Relaxed crystal structures

NdPtSb (P63mc), relaxed in r2SCAN:
{"group": "P6_3mc", "cell": {"a": 4.536, "c": 8.215}, "sites": [["Nd", "2a", 0, 0, 0], ["Pt", "2b", "1/3", "2/3", 0.2115], ["Sb", "2b", "1/3", "2/3", 0.7597]]}

PtSnSb (P2/m), relaxed in r2SCAN:
{"group": "P2/m", "cell": {"a": 5.43, "b": 3.938, "c": 6.654, "beta": 91.63}, "sites": [["Pt", "1a", 0, 0, 0], ["Pt", "1h", 0.5, 0.5, 0.5], ["Sn", "2m", 0.2091, 0, 0.6381], ["Sb", "2n", 0.2947, 0.5, 0.1335]]}

PtSnSb (P2/m), relaxed in PBEsol:
{"group": "P2/m", "cell": {"a": 5.39, "b": 3.905, "c": 6.641, "beta": 91.63}, "sites": [["Pt", "1a", 0, 0, 0], ["Pt", "1h", 0.5, 0.5, 0.5], ["Sn", "2m", 0.2086, 0, 0.6396], ["Sb", "2n", 0.2951, 0.5, 0.1349]]}

Pr3Pt3Sb4 (I-43d), relaxed in r2SCAN:
{"group": "I-43d", "cell": {"a": 9.991}, "sites": [["Pr", "12a", 0.375, 0, 0.25], ["Pt", "12b", 0.875, 0, 0.25], ["Sb", "16c", 0.0783, 0.0783, 0.0783]]}

Th3Pt3Sb4 (I-43d), relaxed in r2SCAN:
{"group": "I-43d", "cell": {"a": 9.932}, "sites": [["Th", "12a", 0.375, 0, 0.25], ["Pt", "12b", 0.875, 0, 0.25], ["Sb", "16c", 0.0851, 0.0851, 0.0851]]}

Pt3Sn2Sb4 (Pm), relaxed in r2SCAN:
{"group": "Pm", "cell": {"a": 8.469, "b": 3.97, "c": 12.764, "beta": 97.06}, "sites": [["Pt", "1a", 0, 0, 0], ["Pt", "1a", 0.327, 0, 0.6651], ["Pt", "1a", 0.6636, 0, 0.3303], ["Pt", "1b", 0.1646, 0.5, 0.3356], ["Pt", "1b", 0.4976, 0.5, 0.0011], ["Pt", "1b", 0.8284, 0.5, 0.6655], ["Sn", "1a", 0.1693, 0, 0.1916], ["Sn", "1a", 0.5012, 0, 0.8558], ["Sn", "1a", 0.8249, 0, 0.8093], ["Sn", "1a", 0.8319, 0, 0.522], ["Sb", "1a", 0.1527, 0, 0.476], ["Sb", "1a", 0.4884, 0, 0.1416], ["Sb", "1b", 0.1407, 0.5, 0.7197], ["Sb", "1b", 0.185, 0.5, 0.9462], ["Sb", "1b", 0.4781, 0.5, 0.3868], ["Sb", "1b", 0.5161, 0.5, 0.6144], ["Sb", "1b", 0.8123, 0.5, 0.0502], ["Sb", "1b", 0.8512, 0.5, 0.2779]]}

CaPtSb (Pnma), relaxed in r2SCAN:
{"group": "Pnma", "cell": {"a": 7.367, "b": 4.6, "c": 7.903}, "sites": [["Ca", "4c", 0.0075, 0.25, 0.1982], ["Pt", "4c", 0.3037, 0.25, 0.9153], ["Sb", "4c", 0.1872, 0.25, 0.5908]]}

Pt2SnSb2Te (P21), relaxed in r2SCAN:
{"group": "P2_1", "cell": {"a": 6.539, "b": 6.538, "c": 6.521, "beta": 89.32}, "sites": [["Pt", "2a", 0.006, 0, 0.7502], ["Pt", "2a", 0.4997, -0.006, 0.2548], ["Sb", "2a", 0.6301, 0.623, 0.3773], ["Te", "2a", 0.3696, 0.3741, 0.1285], ["Sb", "2a", 0.8759, 0.3707, 0.8732], ["Sn", "2a", 0.1243, 0.6253, 0.6246]]}
